Relaxed structures from a DFT study of interstitial S at the 90° Shockley partial in Si (Fd-3m)

They can include metastable forms and reference structures, such as a clean host or a free molecule. Learned potentials proposed many of the starting structures, and made any amorphous part.

The defect in the dipole's cell (SSi576, charge +1, net moment 1 μB), relaxed in r2SCAN:
577
Lattice="18.8602 -18.9094 0.0129 21.0645 18.9094 -0.0214 0 0 15.3992" pbc="T T T"
Si 19.654 -16.152 0.019
Si 21.84 -15.352 0.018
Si 15.096 -12.975 0.007
Si 21.743 -12.997 0.011
Si 17.313 -12.192 0.011
Si 23.926 -12.171 0.008
Si 10.556 -9.858 0.008
Si 17.268 -9.828 0.008
Si 23.889 -9.833 0.003
Si 19.49 -9.05 0.007
Si 19.51 -6.69 0.008
Si 28.312 -5.984 0
Si 8.258 -5.889 0.006
Si 15.066 -5.892 0.003
Si 21.735 -5.907 0.005
Si 28.289 -3.65 0.001
Si 34.794 -3.594 0
Si 15.158 -3.526 0.003
Si 21.827 -3.547 0.006
Si 30.491 -2.905 0.01
Si 3.684 -2.765 0.019
Si 17.429 -2.752 0.005
Si 24.06 -2.765 -0.003
Si 17.725 -0.402 0.013
Si 24.494 -0.431 -0.003
Si 1.102 0.396 0.039
Si 19.964 0.399 0.002
Si 27.078 2.64 0.006
Si 20.259 2.747 0.008
Si 7.345 2.787 0
Si 34.066 2.761 -0.006
Si 13.743 2.898 0.015
Si 29.4 3.388 0.026
Si 22.515 3.536 0.012
Si 15.949 3.615 0.006
Si 36.274 3.572 -0.009
Si 29.398 5.802 0.009
Si 22.623 5.895 0.005
Si 16.013 5.952 0.003
Si 18.225 6.715 0.001
Si 24.872 6.661 0.011
Si 31.635 6.654 -0.007
Si 24.898 9.031 0.002
Si 18.247 9.06 0
Si 13.849 9.816 -0.009
Si 20.456 9.849 -0.003
Si 27.133 9.814 0.009
Si 13.831 12.145 -0.007
Si 20.423 12.205 -0.006
Si 27.105 12.192 -0.003
Si 16.01 12.968 -0.01
Si 22.633 12.989 -0.006
Si 22.541 15.348 -0.006
Si 18.102 16.144 -0.012
Si 3.363 -0.404 0.085
Si 7.632 0.424 0.071
Si 13.339 0.617 0.263
Si 11.13 0.618 1.256
Si 11.713 -3.426 1.804
Si 31.249 0.331 1.804
Si 10.579 2.87 1.759
Si 16.343 -16.135 1.944
Si 18.543 -15.343 1.945
Si 18.431 -12.988 1.938
Si 25.029 -12.962 1.92
Si 13.958 -12.198 1.936
Si 20.635 -12.206 1.935
Si 20.586 -9.855 1.931
Si 13.919 -9.823 1.927
Si 27.184 -9.82 1.901
Si 22.79 -9.069 1.932
Si 29.402 -9.089 1.917
Si 9.435 -9.046 1.937
Si 16.152 -9.039 1.937
Si 29.387 -6.766 1.924
Si 16.169 -6.669 1.939
Si 22.795 -6.728 1.931
Si 9.434 -6.642 1.926
Si 25.003 -5.973 1.922
Si 31.585 -5.997 1.914
Si 18.412 -5.898 1.936
Si 11.684 -5.825 1.866
Si 31.564 -3.663 1.94
Si 25.032 -3.641 1.926
Si 4.836 -3.544 1.948
Si 18.507 -3.537 1.941
Si 20.757 -2.752 1.933
Si 33.708 -2.799 1.926
Si 14.047 -2.7 1.907
Si 21.028 -0.402 1.919
Si 33.464 -0.443 1.888
Si 23.3 0.381 1.878
Si 37.727 0.414 1.926
Si 23.629 2.727 1.922
Si 30.661 2.657 1.917
Si 4.085 2.757 1.934
Si 16.964 2.761 1.933
Si 19.191 3.549 1.932
Si 25.935 3.462 1.924
Si 32.885 3.527 1.922
Si 6.234 3.605 1.904
Si 12.712 3.734 1.918
Si 26.005 5.843 1.92
Si 19.298 5.903 1.926
Si 32.797 5.897 1.92
Si 12.735 6.042 1.924
Si 28.271 6.597 1.942
Si 21.524 6.693 1.926
Si 8.346 6.767 1.858
Si 14.946 6.755 1.927
Si 28.277 9.005 1.926
Si 14.946 9.086 1.929
Si 21.558 9.053 1.922
Si 23.785 9.835 1.923
Si 17.15 9.855 1.92
Si 17.114 12.198 1.917
Si 23.758 12.201 1.921
Si 19.307 12.994 1.917
Si 25.982 12.997 1.923
Si 19.212 15.346 1.913
Si 21.401 16.143 1.915
Si 21.094 18.503 1.928
Si 27.231 -2.939 1.953
Si 7.058 -2.711 1.955
Si 14.52 -0.371 2.006
Si 4.49 0.41 2.005
Si 16.734 0.406 1.959
Si 27.622 -0.653 2.053
Si 6.8 -0.344 2.108
Si 29.746 -0.707 3.173
Si 11.23 -0.343 3.461
Si 9.472 3.685 3.694
Si 26.082 -9.084 3.836
Si 12.781 -9.026 3.845
Si 26.069 -6.761 3.85
Si 12.789 -6.629 3.823
Si 30.409 -2.881 3.798
Si 10.654 -2.651 3.752
Si 24.245 -0.43 3.838
Si 26.464 0.317 3.84
Si 34.432 0.422 3.829
Si 13.685 2.785 3.823
Si 22.524 3.533 3.842
Si 15.991 5.915 3.848
Si 22.634 5.897 3.843
Si 9.454 6.011 3.76
Si 31.627 6.641 3.846
Si 18.208 6.693 3.847
Si 24.885 6.666 3.838
Si 11.645 6.779 3.844
Si 18.236 9.044 3.841
Si 24.916 9.044 3.839
Si 11.637 9.101 3.847
Si 20.446 9.837 3.845
Si 27.157 9.839 3.842
Si 13.841 9.865 3.849
Si 20.413 12.193 3.841
Si 27.15 12.235 3.84
Si 16.011 12.978 3.839
Si 22.622 12.979 3.842
Si 22.522 15.337 3.84
Si 18.111 16.152 3.838
Si 19.659 -16.148 3.873
Si 21.843 -15.346 3.871
Si 15.097 -12.98 3.864
Si 21.739 -12.997 3.862
Si 17.315 -12.198 3.865
Si 23.93 -12.202 3.856
Si 10.552 -9.868 3.859
Si 23.883 -9.862 3.854
Si 17.27 -9.836 3.86
Si 19.491 -9.058 3.858
Si 19.509 -6.701 3.858
Si 28.284 -6.064 3.863
Si 15.049 -5.866 3.862
Si 21.73 -5.915 3.858
Si 8.321 -5.811 3.86
Si 28.279 -3.764 3.859
Si 21.819 -3.561 3.861
Si 34.807 -3.587 3.85
Si 15.116 -3.49 3.869
Si 8.309 -3.395 3.852
Si 3.658 -2.773 3.863
Si 24.041 -2.783 3.86
Si 17.406 -2.74 3.866
Si 3.343 -0.411 3.872
Si 17.703 -0.39 3.92
Si 36.676 -0.396 3.852
Si 1.112 0.402 3.855
Si 13.425 0.427 3.899
Si 19.97 0.398 3.872
Si 27.022 2.631 3.86
Si 20.269 2.747 3.853
Si 34.05 2.771 3.857
Si 7.301 2.891 3.856
Si 29.408 3.266 3.9
Si 15.9 3.561 3.852
Si 36.267 3.569 3.851
Si 29.405 5.733 3.853
Si 13.814 12.204 3.856
Si 7.709 0.601 4.124
Si 9.91 0.608 5.125
Si 29.468 0.195 5.245
Si 10.451 2.852 5.625
Si 11.703 -3.436 5.737
Si 12.662 3.588 5.75
Si 8.361 6.748 5.711
Si 16.333 -16.143 5.803
Si 18.536 -15.349 5.801
Si 18.429 -12.992 5.794
Si 25.029 -12.947 5.794
Si 13.956 -12.194 5.785
Si 20.635 -12.207 5.79
Si 20.587 -9.853 5.786
Si 13.919 -9.822 5.77
Si 27.195 -9.829 5.756
Si 9.43 -9.055 5.783
Si 22.793 -9.065 5.779
Si 29.402 -9.065 5.786
Si 16.152 -9.043 5.781
Si 9.431 -6.653 5.782
Si 16.172 -6.678 5.778
Si 22.8 -6.721 5.784
Si 29.394 -6.743 5.796
Si 25.01 -5.953 5.777
Si 18.413 -5.906 5.781
Si 31.563 -5.9 5.777
Si 11.676 -5.834 5.761
Si 4.821 -3.563 5.777
Si 25.071 -3.619 5.788
Si 18.508 -3.548 5.781
Si 31.527 -3.542 5.778
Si 27.287 -2.905 5.792
Si 20.752 -2.756 5.783
Si 33.712 -2.801 5.768
Si 7.027 -2.715 5.768
Si 14.008 -2.694 5.817
Si 27.388 -0.579 5.781
Si 33.462 -0.455 5.752
Si 21.02 -0.405 5.793
Si 4.325 0.403 5.825
Si 16.575 0.413 5.846
Si 23.248 0.396 5.78
Si 37.767 0.412 5.764
Si 23.602 2.739 5.773
Si 4.088 2.768 5.784
Si 16.951 2.756 5.78
Si 19.187 3.541 5.774
Si 25.891 3.497 5.758
Si 32.878 3.536 5.791
Si 6.244 3.627 5.8
Si 12.706 5.933 5.753
Si 19.296 5.9 5.771
Si 25.989 5.865 5.764
Si 32.799 5.902 5.772
Si 28.257 6.606 5.756
Si 14.913 6.715 5.767
Si 21.527 6.684 5.769
Si 21.557 9.044 5.767
Si 28.271 9.008 5.76
Si 14.928 9.06 5.766
Si 17.141 9.829 5.762
Si 23.785 9.822 5.765
Si 17.114 12.172 5.754
Si 23.753 12.188 5.763
Si 19.306 12.985 5.764
Si 25.974 12.98 5.763
Si 19.218 15.341 5.762
Si 21.409 16.141 5.768
Si 21.148 18.509 5.773
Si 6.532 -0.379 5.882
Si 14.256 -0.332 5.945
Si 30.65 2.661 5.897
Si 31.377 0.416 6.42
Si 9.815 -0.375 7.309
Si 10.403 -2.684 7.595
Si 9.47 3.674 7.584
Si 9.446 5.996 7.636
Si 19.662 -16.151 7.725
Si 21.846 -15.348 7.722
Si 15.08 -12.994 7.715
Si 21.748 -12.992 7.714
Si 17.3 -12.202 7.717
Si 23.931 -12.163 7.711
Si 10.548 -9.869 7.712
Si 17.26 -9.838 7.711
Si 23.899 -9.823 7.706
Si 12.783 -9.052 7.695
Si 19.483 -9.056 7.71
Si 26.106 -9.042 7.681
Si 12.807 -6.668 7.673
Si 19.502 -6.697 7.711
Si 26.119 -6.703 7.697
Si 8.257 -5.891 7.705
Si 15.061 -5.895 7.704
Si 21.726 -5.912 7.708
Si 28.333 -5.935 7.714
Si 21.816 -3.556 7.712
Si 28.384 -3.59 7.737
Si 34.809 -3.638 7.676
Si 8.182 -3.517 7.696
Si 15.154 -3.529 7.704
Si 3.684 -2.768 7.719
Si 17.423 -2.754 7.706
Si 24.043 -2.768 7.707
Si 17.719 -0.404 7.715
Si 24.276 -0.415 7.712
Si 36.737 -0.41 7.687
Si 19.954 0.401 7.705
Si 26.51 0.372 7.699
Si 34.52 0.36 7.663
Si 20.257 2.748 7.704
Si 26.981 2.7 7.688
Si 34.026 2.702 7.713
Si 7.347 2.786 7.699
Si 13.747 2.897 7.712
Si 29.306 3.424 7.725
Si 22.512 3.537 7.701
Si 15.953 3.617 7.701
Si 36.236 3.551 7.709
Si 29.362 5.817 7.7
Si 22.623 5.895 7.698
Si 16.013 5.956 7.695
Si 31.61 6.64 7.693
Si 11.65 6.739 7.674
Si 18.228 6.716 7.696
Si 24.873 6.659 7.695
Si 24.898 9.027 7.694
Si 11.645 9.06 7.678
Si 18.246 9.063 7.692
Si 20.458 9.844 7.693
Si 27.137 9.799 7.692
Si 13.838 9.857 7.684
Si 13.806 12.199 7.685
Si 20.422 12.199 7.69
Si 27.107 12.182 7.689
Si 16.016 12.941 7.676
Si 22.634 12.983 7.692
Si 22.54 15.342 7.692
Si 18.106 16.134 7.682
Si 30.588 -2.807 7.8
Si 3.372 -0.406 7.792
Si 1.118 0.397 7.753
Si 7.632 0.423 7.772
Si 13.347 0.616 7.961
Si 31.191 -0.622 8.495
Si 11.135 0.616 8.953
Si 11.712 -3.425 9.504
Si 33.382 -0.616 9.459
Si 10.582 2.868 9.457
Si 16.341 -16.146 9.642
Si 18.54 -15.345 9.645
Si 18.432 -12.989 9.637
Si 25.03 -12.964 9.62
Si 13.902 -12.255 9.635
Si 20.637 -12.2 9.635
Si 13.891 -9.863 9.626
Si 20.595 -9.845 9.631
Si 27.185 -9.827 9.599
Si 16.13 -9.063 9.637
Si 29.402 -9.105 9.613
Si 9.43 -9.044 9.636
Si 22.802 -9.048 9.631
Si 29.394 -6.788 9.616
Si 16.155 -6.687 9.64
Si 22.818 -6.699 9.629
Si 9.432 -6.64 9.626
Si 18.399 -5.909 9.637
Si 25.032 -5.92 9.619
Si 11.681 -5.824 9.566
Si 4.836 -3.551 9.646
Si 25.106 -3.57 9.624
Si 18.494 -3.545 9.642
Si 33.759 -2.914 9.628
Si 20.74 -2.755 9.635
Si 27.32 -2.799 9.646
Si 14.046 -2.698 9.608
Si 20.978 -0.4 9.649
Si 27.528 -0.442 9.606
Si 23.221 0.4 9.633
Si 37.728 0.403 9.632
Si 23.598 2.741 9.632
Si 4.089 2.755 9.635
Si 16.968 2.762 9.631
Si 32.738 3.38 9.621
Si 19.197 3.55 9.635
Si 25.892 3.501 9.634
Si 6.237 3.603 9.604
Si 12.716 3.731 9.616
Si 32.726 5.797 9.614
Si 19.3 5.906 9.626
Si 25.983 5.87 9.629
Si 12.739 6.038 9.621
Si 28.25 6.621 9.642
Si 21.53 6.689 9.627
Si 8.346 6.762 9.557
Si 14.947 6.758 9.617
Si 21.559 9.05 9.622
Si 28.268 9.019 9.627
Si 14.945 9.092 9.614
Si 17.152 9.849 9.619
Si 23.788 9.828 9.622
Si 17.115 12.19 9.615
Si 23.758 12.195 9.62
Si 19.308 12.986 9.615
Si 25.983 12.989 9.618
Si 19.212 15.336 9.609
Si 21.4 16.136 9.614
Si 21.096 18.497 9.635
Si 31.587 -6.024 9.671
Si 31.582 -3.708 9.696
Si 7.056 -2.714 9.654
Si 14.524 -0.37 9.711
Si 4.493 0.408 9.71
Si 16.741 0.407 9.666
Si 30.375 2.661 9.698
Si 6.801 -0.346 9.81
Si 29.717 0.378 9.938
Si 11.23 -0.342 11.159
Si 34.309 0.346 11.44
Si 9.474 3.679 11.392
Si 26.083 -9.081 11.531
Si 12.775 -9.031 11.542
Si 26.075 -6.756 11.54
Si 12.786 -6.632 11.521
Si 28.289 -6.061 11.533
Si 28.302 -3.757 11.538
Si 24.045 -2.764 11.544
Si 10.653 -2.649 11.451
Si 36.604 -0.416 11.513
Si 26.495 0.361 11.526
Si 34.008 2.71 11.519
Si 13.686 2.786 11.523
Si 36.231 3.538 11.532
Si 15.902 3.562 11.549
Si 15.993 5.915 11.541
Si 9.454 6.003 11.458
Si 31.612 6.635 11.543
Si 18.209 6.695 11.549
Si 11.646 6.769 11.542
Si 18.235 9.046 11.545
Si 11.639 9.086 11.543
Si 20.447 9.835 11.546
Si 20.413 12.191 11.542
Si 27.148 12.238 11.543
Si 22.622 12.976 11.542
Si 22.52 15.333 11.54
Si 18.115 16.142 11.539
Si 19.663 -16.151 11.567
Si 21.846 -15.347 11.568
Si 15.076 -13.007 11.553
Si 21.741 -12.997 11.559
Si 17.298 -12.212 11.558
Si 23.931 -12.201 11.553
Si 10.548 -9.871 11.556
Si 23.886 -9.859 11.55
Si 17.262 -9.848 11.555
Si 19.486 -9.062 11.555
Si 19.509 -6.703 11.554
Si 15.045 -5.869 11.562
Si 21.731 -5.909 11.552
Si 8.32 -5.809 11.56
Si 21.822 -3.554 11.552
Si 34.827 -3.625 11.574
Si 15.113 -3.491 11.569
Si 8.308 -3.395 11.552
Si 30.437 -2.89 11.601
Si 3.657 -2.778 11.562
Si 17.402 -2.739 11.569
Si 3.34 -0.416 11.575
Si 17.699 -0.388 11.638
Si 24.271 -0.411 11.552
Si 1.108 0.398 11.56
Si 13.424 0.429 11.6
Si 19.966 0.4 11.609
Si 20.268 2.75 11.565
Si 26.979 2.689 11.581
Si 7.302 2.887 11.555
Si 29.313 3.428 11.643
Si 22.524 3.537 11.567
Si 29.36 5.823 11.598
Si 22.631 5.9 11.556
Si 24.882 6.67 11.56
Si 24.913 9.047 11.551
Si 13.852 9.822 11.557
Si 27.154 9.844 11.55
Si 13.836 12.146 11.57
Si 16.021 12.948 11.556
Si 7.71 0.598 11.825
Si 29.83 -0.652 12.047
Si 9.911 0.607 12.826
Si 27.692 -0.629 13.262
Si 10.45 2.851 13.326
Si 27.19 -9.838 13.449
Si 11.702 -3.435 13.437
Si 27.264 -2.914 13.437
Si 37.707 0.399 13.44
Si 8.359 6.74 13.407
Si 16.328 -16.148 13.479
Si 18.532 -15.354 13.488
Si 18.426 -12.996 13.485
Si 25.026 -12.952 13.491
Si 13.951 -12.205 13.476
Si 20.632 -12.209 13.484
Si 20.586 -9.854 13.482
Si 13.916 -9.828 13.464
Si 22.792 -9.066 13.474
Si 29.398 -9.079 13.477
Si 9.431 -9.049 13.483
Si 16.151 -9.047 13.477
Si 29.384 -6.759 13.476
Si 16.173 -6.679 13.475
Si 22.801 -6.721 13.476
Si 9.431 -6.649 13.481
Si 25.01 -5.954 13.464
Si 31.582 -5.997 13.499
Si 18.415 -5.905 13.478
Si 11.676 -5.831 13.459
Si 31.559 -3.661 13.479
Si 4.82 -3.562 13.478
Si 25.055 -3.619 13.467
Si 18.513 -3.546 13.478
Si 20.761 -2.752 13.48
Si 33.704 -2.806 13.474
Si 7.026 -2.715 13.468
Si 14.007 -2.692 13.518
Si 33.45 -0.451 13.457
Si 21.069 -0.405 13.513
Si 31.244 0.337 13.546
Si 4.325 0.401 13.523
Si 23.325 0.387 13.521
Si 23.616 2.737 13.498
Si 30.646 2.672 13.524
Si 4.087 2.766 13.481
Si 16.947 2.759 13.483
Si 19.184 3.544 13.482
Si 25.905 3.489 13.514
Si 32.877 3.514 13.467
Si 6.243 3.623 13.498
Si 12.661 3.587 13.451
Si 12.706 5.932 13.455
Si 19.294 5.902 13.476
Si 25.989 5.864 13.493
Si 32.791 5.887 13.462
Si 28.244 6.644 13.506
Si 14.919 6.695 13.469
Si 21.524 6.687 13.477
Si 14.94 9.032 13.472
Si 21.555 9.047 13.472
Si 28.265 9.034 13.484
Si 17.143 9.826 13.474
Si 23.783 9.826 13.473
Si 17.118 12.172 13.475
Si 23.751 12.191 13.467
Si 19.308 12.987 13.468
Si 25.973 12.982 13.466
Si 19.219 15.344 13.467
Si 21.408 16.142 13.469
Si 21.112 18.505 13.463
Si 6.532 -0.38 13.582
Si 14.249 -0.33 13.649
Si 16.566 0.417 13.553
Si 9.815 -0.375 15.009
Si 10.403 -2.684 15.295
Si 9.468 3.674 15.284
Si 9.443 5.997 15.336
Si 26.097 -9.059 15.375
Si 12.792 -9.045 15.392
Si 12.812 -6.662 15.37
Si 26.094 -6.725 15.388
Si 8.182 -3.516 15.396
S 30.359 -0.589 15.372
Si 36.701 -0.402 15.39
Si 26.873 0.264 15.364
Si 34.482 0.413 15.367
Si 11.646 6.742 15.375
Si 11.64 9.065 15.379
